Relaxed surfaces of MnGaIn3TiFe6O18 (Pnn2)

Miller indices refer to the conventional cell with roughly a = 5.7 Å, b = 12.1 Å, c = 9.8 Å. A slab's termination, or an adsorbate's site, needn't be the most stable one. Unless it was free, the lattice is the bulk crystal's, which may come from another functional.

A (010) slab (12 Fe, 2 Ga, 6 In, 2 Mn, 36 O and 2 Ti atoms, net moment 11.8 μB), relaxed in r2SCAN+U with the first 24 atoms held:
60
Lattice="5.6629 0 0 0 9.8935 0 0 0 24.946" pbc="T T F"
O 2.801 1.643 11.304
O 5.642 3.314 11.271
O 0.017 0.003 11.385
Fe 1.898 0.005 11.436
Fe 4.707 1.656 11.356
Fe 1.878 3.299 11.427
O 2.849 4.95 11.429
Fe 4.73 4.952 11.378
Fe 4.709 8.245 11.387
Fe 1.875 6.603 11.457
O 5.633 6.59 11.51
O 2.811 8.26 11.543
O 1.947 0.193 13.441
O 4.662 1.797 13.403
O 1.787 3.165 13.441
O 4.859 4.74 13.408
O 1.885 6.556 13.444
O 4.738 8.31 13.411
In 0 0.111 14.433
Ga 2.831 1.708 14.433
Ti 0 3.343 14.433
Mn 2.831 4.887 14.433
In 0 6.587 14.433
In 2.831 8.286 14.433
O 0.83 1.352 7.533
O 3.759 3.304 7.466
O 0.855 5.195 7.521
O 3.787 6.842 7.57
O 0.985 8.322 7.599
O 3.875 9.684 7.627
Ti 2.81 8.247 8.236
In 2.834 1.601 8.298
In 0.014 3.324 8.263
In 2.819 5.024 8.327
Ga 5.661 6.67 8.411
Mn 0.051 9.817 8.479
O 4.786 1.419 9.418
O 1.864 3.305 9.436
O 1.797 9.783 9.447
O 4.737 5.151 9.453
O 1.875 6.759 9.512
O 4.832 8.253 9.458
O 3.713 0.191 15.518
O 0.993 1.773 15.528
O 3.815 3.147 15.485
O 0.747 4.706 15.528
O 3.789 6.575 15.532
O 0.947 8.309 15.519
Fe 3.748 0.061 17.431
Fe 0.898 1.697 17.445
Fe 3.767 3.275 17.393
Fe 3.771 6.599 17.428
Fe 0.933 8.245 17.509
Fe 0.944 5.011 17.564
O 5.579 0.124 17.848
O 2.883 4.923 17.812
O 2.938 8.295 17.803
O 2.79 1.652 17.888
O 5.588 3.241 17.935
O 5.56 6.596 17.956

A (100) slab (24 Fe, 4 Ga, 12 In, 4 Mn, 72 O and 4 Ti atoms, net moment 20 μB), relaxed in r2SCAN+U with the first 44 atoms held:
120
Lattice="9.8935 0 0 0 12.1064 0 0 0 25.2823" pbc="T T F"
O 9.687 1.025 10.422
In 1.64 0 11.225
In 5.058 0 11.225
Ti 8.289 0 11.225
O 1.643 2.923 11.195
O 4.95 3.049 11.243
O 8.26 3.163 11.205
Ga 1.708 6.053 11.225
Mn 4.887 6.053 11.225
In 8.286 6.053 11.225
O 8.26 8.944 11.246
O 4.95 9.058 11.208
O 1.643 9.183 11.256
O 9.687 11.081 12.029
O 0.193 7.046 12.11
O 6.556 7.043 12.172
Fe 6.603 9.029 12.182
Fe 0.005 9.051 12.159
Fe 3.299 9.06 12.179
O 3.363 11.084 12.15
O 6.744 11.076 12.227
O 3.165 7.045 12.269
O 8.112 0.992 13.013
O 1.609 0.989 13.11
Fe 1.656 2.976 13.101
Fe 4.952 2.997 13.124
Fe 8.245 3.007 13.103
O 1.797 5.023 13.056
O 8.31 5.031 13.132
O 5.14 0.993 13.173
O 4.74 5.028 13.253
O 3.314 2.891 14.036
O 6.59 3.13 14.027
O 0.003 9.102 14.039
In 3.339 0 14.057
Ga 6.655 0 14.057
Mn 9.834 0 14.057
O 0.003 3.004 14.074
In 0.111 6.053 14.057
Ti 3.343 6.053 14.057
In 6.587 6.053 14.057
O 6.59 8.977 14.087
O 3.314 9.216 14.077
O 4.74 7.078 14.861
O 8.211 4.983 7.348
O 4.846 4.941 7.443
O 5.032 1.066 7.508
Fe 4.95 2.974 7.525
O 1.511 0.955 7.638
O 8.182 1.044 7.646
Fe 8.216 3.092 7.56
O 1.768 5.122 7.614
Fe 1.621 2.933 7.663
In 6.535 5.999 8.338
O 6.554 3.063 8.441
In 0.107 6.226 8.419
O 0.064 8.582 8.373
O 6.623 8.858 8.432
In 3.289 11.921 8.365
Mn 9.799 0.1 8.491
Ga 6.622 0.32 8.527
O 9.788 3.084 8.486
O 3.372 3.181 8.466
O 3.298 9.671 8.475
Ti 3.321 5.617 8.581
O 4.667 6.992 9.011
Fe 8.266 9.035 9.225
Fe 4.977 9.084 9.21
O 5.295 11.206 9.235
O 8.202 6.938 9.297
Fe 1.677 9.056 9.263
O 1.291 11.137 9.304
O 8.314 11.154 9.35
O 1.975 7.014 9.457
O 3.341 0.945 10.224
O 6.761 1.066 10.317
Fe 3.3 2.92 10.332
Fe 0.005 3.1 10.328
Fe 6.601 3.136 10.34
O 3.23 4.976 10.343
O 0.21 5.097 10.348
O 6.509 5.06 10.287
Fe 8.247 8.973 14.95
Fe 1.655 9.189 14.942
O 8.177 11.029 14.94
O 5.157 11.151 14.935
O 1.814 7.119 14.966
Fe 4.952 9.153 14.954
O 1.562 11.113 14.995
O 8.288 6.998 15.058
O 6.922 0.961 15.825
O 3.367 5.101 15.932
O 3.255 0.884 15.985
Fe 6.624 3.003 16.019
O 6.237 5.084 15.978
O 0.348 5.153 16.048
Fe 0.03 3.031 16.072
Fe 3.319 2.982 16.057
O 9.614 0.939 16.271
Ti 8.268 11.67 16.701
O 1.677 2.805 16.85
O 8.245 3.618 16.808
Mn 4.853 6.153 16.792
Ga 1.675 6.374 16.756
O 1.607 9.116 16.842
O 4.841 9.137 16.796
O 8.319 9.234 16.816
In 5.054 0.173 16.863
O 5.01 2.529 16.909
In 8.236 5.868 16.918
In 1.588 12.053 16.945
O 6.458 7.008 17.644
O 3.235 7.098 17.637
Fe 6.568 8.986 17.619
Fe 3.269 9.145 17.722
O 6.715 11.175 17.669
O 0.085 7.119 17.775
Fe 0.003 9.028 17.757
O 9.793 10.994 17.84
O 3.265 11.036 17.934

A (031) slab (36 Fe, 6 Ga, 18 In, 6 Mn, 108 O and 6 Ti atoms, net moment 34 μB), relaxed in r2SCAN+U with the first 68 atoms held:
180
Lattice="5.6629 0 0 0 32.0547 0 0 0 25.8402" pbc="T T F"
O 4.716 14.849 11.017
O 3.778 30.876 11.017
O 4.662 4.34 11.087
Fe 1.875 9.524 11.1
O 5.633 9.492 11.144
O 3.833 20.367 11.087
O 2.862 25.52 11.144
Fe 0.956 25.551 11.1
In 0 2.389 11.404
In 2.831 18.416 11.404
O 1.787 5.591 11.638
O 1.044 21.619 11.638
O 0.925 0.434 11.71
Fe 4.709 11.072 11.655
O 1.906 16.461 11.71
Fe 3.785 27.099 11.655
O 2.811 11.027 11.805
O 0.02 27.054 11.805
Ga 2.831 3.868 12.007
Ga 0 19.895 12.007
O 4.859 7.062 12.202
O 3.635 23.09 12.202
O 0.017 12.601 12.276
Fe 1.898 12.584 12.325
Fe 0.933 28.611 12.325
O 2.814 28.629 12.276
O 3.716 2.09 12.354
O 4.779 18.117 12.354
Ti 0 5.381 12.624
Ti 2.831 21.409 12.624
O 2.801 14.151 12.821
O 0.03 30.178 12.821
O 1.885 8.73 12.921
Fe 4.707 14.143 12.874
O 0.947 24.757 12.921
Fe 3.788 30.17 12.874
O 1.001 3.561 12.994
O 1.83 19.589 12.994
Mn 2.831 6.811 13.207
Mn 0 22.839 13.207
O 5.642 15.71 13.421
O 2.852 31.737 13.421
O 3.875 4.842 13.476
O 4.619 20.869 13.476
O 4.738 10.367 13.553
Fe 1.878 15.637 13.56
O 3.756 26.394 13.553
Fe 0.954 31.664 13.56
In 0 8.385 13.849
In 2.831 24.413 13.849
Fe 3.765 1.159 14.139
O 0.804 6.288 14.101
Fe 4.73 17.186 14.139
O 2.028 22.315 14.101
O 5.645 1.138 14.186
O 2.849 17.165 14.186
O 1.947 12.001 14.252
O 0.884 28.028 14.252
In 2.831 9.959 14.491
In 0 25.986 14.491
Fe 0.956 2.658 14.836
O 3.778 7.983 14.754
O 4.662 13.5 14.823
Fe 1.875 18.685 14.836
O 4.716 24.01 14.754
O 3.833 29.528 14.823
O 2.862 2.626 14.88
O 5.633 18.653 14.88
O 0.045 0.961 6.857
O 2.786 16.988 6.857
Fe 1.73 0.62 7.574
O 3.667 11.333 7.595
Fe 1.102 16.647 7.574
O 4.827 27.36 7.595
O 2.882 2.217 7.698
O 2.102 7.609 7.678
O 5.612 18.244 7.698
O 0.73 23.636 7.678
Fe 4.754 1.965 7.98
In 2.949 9.388 7.977
Fe 3.74 17.993 7.98
In 5.545 25.416 7.977
O 0.777 12.698 8.158
O 2.055 28.725 8.158
O 0.057 3.66 8.36
O 2.775 19.688 8.36
O 3.54 14.059 8.514
O 4.954 30.087 8.514
Ga 5.511 10.986 8.628
Ga 2.984 27.013 8.628
Fe 1.922 3.483 8.675
O 4.894 9.213 8.668
Ti 2.671 12.497 8.732
Fe 0.909 19.51 8.675
O 3.6 25.24 8.668
Ti 0.16 28.524 8.732
O 2.895 5.071 8.817
O 5.599 21.098 8.817
O 0.806 15.57 9.158
O 2.026 31.597 9.158
Fe 4.721 4.971 9.305
Fe 1.912 6.707 9.258
O 1.665 10.53 9.265
Fe 3.773 20.998 9.305
Fe 0.92 22.735 9.258
O 1.166 26.557 9.265
O 5.643 6.574 9.45
O 2.851 22.601 9.45
Mn 5.568 13.759 9.525
Mn 2.926 29.786 9.525
O 4.747 1.22 9.773
O 3.748 17.248 9.773
O 4.59 12.045 9.92
O 3.905 28.072 9.92
In 2.764 15.223 10.159
In 0.067 31.25 10.159
Fe 4.784 8.024 10.344
O 2.874 8.082 10.273
Fe 3.711 24.051 10.344
O 5.62 24.11 10.273
O 1.9 13.262 10.428
O 0.931 29.289 10.428
O 1.961 2.804 10.459
O 0.871 18.831 10.459
In 2.861 0.772 10.856
In 5.633 16.799 10.856
In 5.65 11.593 15.148
In 2.845 27.62 15.148
O 1.906 14.886 15.4
O 0.925 30.914 15.4
Fe 3.767 4.17 15.538
O 0.931 9.559 15.486
Fe 4.727 20.197 15.538
O 1.901 25.586 15.486
O 0.032 4.1 15.677
O 2.799 20.127 15.677
O 3.71 0.139 15.804
Ga 2.777 13.078 15.783
O 4.784 16.166 15.804
Ga 0.055 29.106 15.783
O 3.676 11.245 16.133
O 4.818 27.273 16.133
O 2.818 5.699 16.232
O 0.013 21.727 16.232
Fe 3.806 7.279 16.527
Ti 5.56 14.403 16.549
Fe 4.688 23.306 16.527
Ti 2.934 30.43 16.549
O 0.987 1.615 16.604
O 0.956 12.816 16.616
O 1.844 17.642 16.604
O 1.875 28.843 16.616
Fe 0.973 5.451 16.7
Fe 1.859 21.478 16.7
O 5.652 7.072 16.921
Mn 2.753 15.847 16.929
O 2.843 23.099 16.921
Mn 0.079 31.875 16.929
O 3.74 14.141 17.153
O 4.754 30.169 17.153
O 3.644 3.245 17.299
Fe 0.928 8.754 17.269
O 4.85 19.272 17.299
Fe 1.904 24.781 17.269
In 2.95 1.279 17.397
In 5.544 17.306 17.397
O 2.815 8.522 17.542
O 0.017 24.55 17.542
Fe 3.937 10.101 17.686
Fe 4.557 26.128 17.686
O 0.748 15.412 17.798
O 2.083 31.44 17.798
In 5.548 2.832 18.016
In 2.946 18.86 18.016
O 4.861 0.871 18.324
O 0.872 4.538 18.283
O 5.613 9.788 18.323
O 3.633 16.899 18.324
O 1.96 20.565 18.283
O 2.882 25.815 18.323

A (001) slab (24 Fe, 4 Ga, 12 In, 4 Mn, 72 O and 4 Ti atoms, net moment 20 μB), relaxed in r2SCAN+U with the first 60 atoms held:
120
Lattice="5.6629 0 0 0 12.1064 0 0 0 33.1195" pbc="T T F"
O 1.044 0.992 12.297
O 4.619 11.114 12.297
Fe 0.954 3.007 12.43
O 2.852 3.163 12.445
O 2.811 8.944 12.445
Fe 4.709 9.1 12.43
Ti 2.831 0 12.474
O 0.925 5.031 12.495
In 2.831 6.053 12.471
O 4.738 7.076 12.495
O 3.635 1.025 13.872
O 2.028 11.081 13.872
Mn 0 0 14.019
O 5.645 3.004 14.082
Fe 3.765 3.056 14.084
O 0.017 9.102 14.082
Fe 1.898 9.051 14.084
In 0 6.053 14.19
O 3.716 5.061 14.271
O 1.947 7.046 14.271
In 2.831 0 15.719
O 0.947 0.989 15.687
O 2.862 2.923 15.722
Fe 0.956 2.976 15.735
Fe 4.707 9.13 15.735
O 2.801 9.183 15.722
O 4.716 11.117 15.687
Ga 2.831 6.053 15.786
O 1.001 5.023 15.876
O 4.662 7.083 15.876
O 3.875 5.061 17.244
O 1.787 7.045 17.244
In 0 0 17.418
O 3.756 1.023 17.442
O 0.02 2.891 17.392
Fe 3.785 3.047 17.377
Ti 0 6.053 17.421
Fe 1.878 9.06 17.377
O 5.642 9.216 17.392
O 1.906 11.084 17.442
O 0.804 5.028 18.818
O 4.859 7.078 18.818
Fe 0.933 2.997 19.03
O 2.814 3.049 19.028
Mn 2.831 6.053 18.966
O 2.849 9.058 19.028
Fe 4.73 9.109 19.03
In 2.831 0 19.136
O 0.884 0.993 19.218
O 4.779 11.114 19.218
O 3.778 5.064 20.634
O 1.885 7.043 20.634
Ga 0 0 20.733
O 0.03 3.13 20.669
Fe 3.788 3.077 20.681
In 0 6.053 20.666
Fe 1.875 9.029 20.681
O 5.633 8.977 20.669
O 3.833 1.03 20.823
O 1.83 11.076 20.823
O 4.415 4.84 7.104
O 1.247 7.266 7.104
O 3.895 1.018 7.463
O 0.367 2.614 7.465
Fe 4.229 2.95 7.491
Fe 1.433 9.157 7.491
O 5.296 9.492 7.465
O 1.768 11.089 7.463
In 0 0 7.706
Ti 0 6.053 7.715
O 0.988 5.069 8.93
O 4.675 7.038 8.93
O 3.028 3.065 9.04
O 2.635 9.041 9.04
In 2.831 0 9.148
Fe 1.133 2.949 9.093
Fe 4.529 9.157 9.093
Mn 2.831 6.053 9.164
O 0.959 0.958 9.424
O 4.704 11.148 9.424
O 0.111 3.158 10.707
O 5.551 8.949 10.707
Fe 3.857 3.047 10.785
O 3.802 5.055 10.762
In 0 6.053 10.833
O 1.861 7.051 10.762
Fe 1.806 9.059 10.785
Ga 0 0 10.909
O 3.832 1.049 10.934
O 1.83 11.057 10.934
O 1.077 1.014 22.134
O 4.586 11.092 22.134
Ti 2.831 0 22.308
Fe 1.015 3.011 22.327
In 2.831 6.053 22.308
Fe 4.648 9.095 22.327
O 2.923 3.128 22.381
O 0.937 5.031 22.392
O 4.726 7.075 22.392
O 2.739 8.979 22.381
O 3.756 0.951 23.724
O 1.907 11.156 23.724
O 0.164 2.966 24.04
Fe 3.939 2.964 24.012
Fe 1.724 9.143 24.012
O 5.499 9.141 24.04
Mn 0 0 24.106
O 3.811 5.007 24.076
O 1.852 7.099 24.076
In 0 6.053 24.178
Ga 2.831 6.053 25.328
In 2.831 0 25.491
Fe 1.37 2.962 25.577
Fe 4.293 9.145 25.577
O 1.097 1.042 25.717
O 3.173 2.748 25.661
O 1.349 4.973 25.693
O 4.314 7.133 25.693
O 2.49 9.359 25.661
O 4.566 11.065 25.717
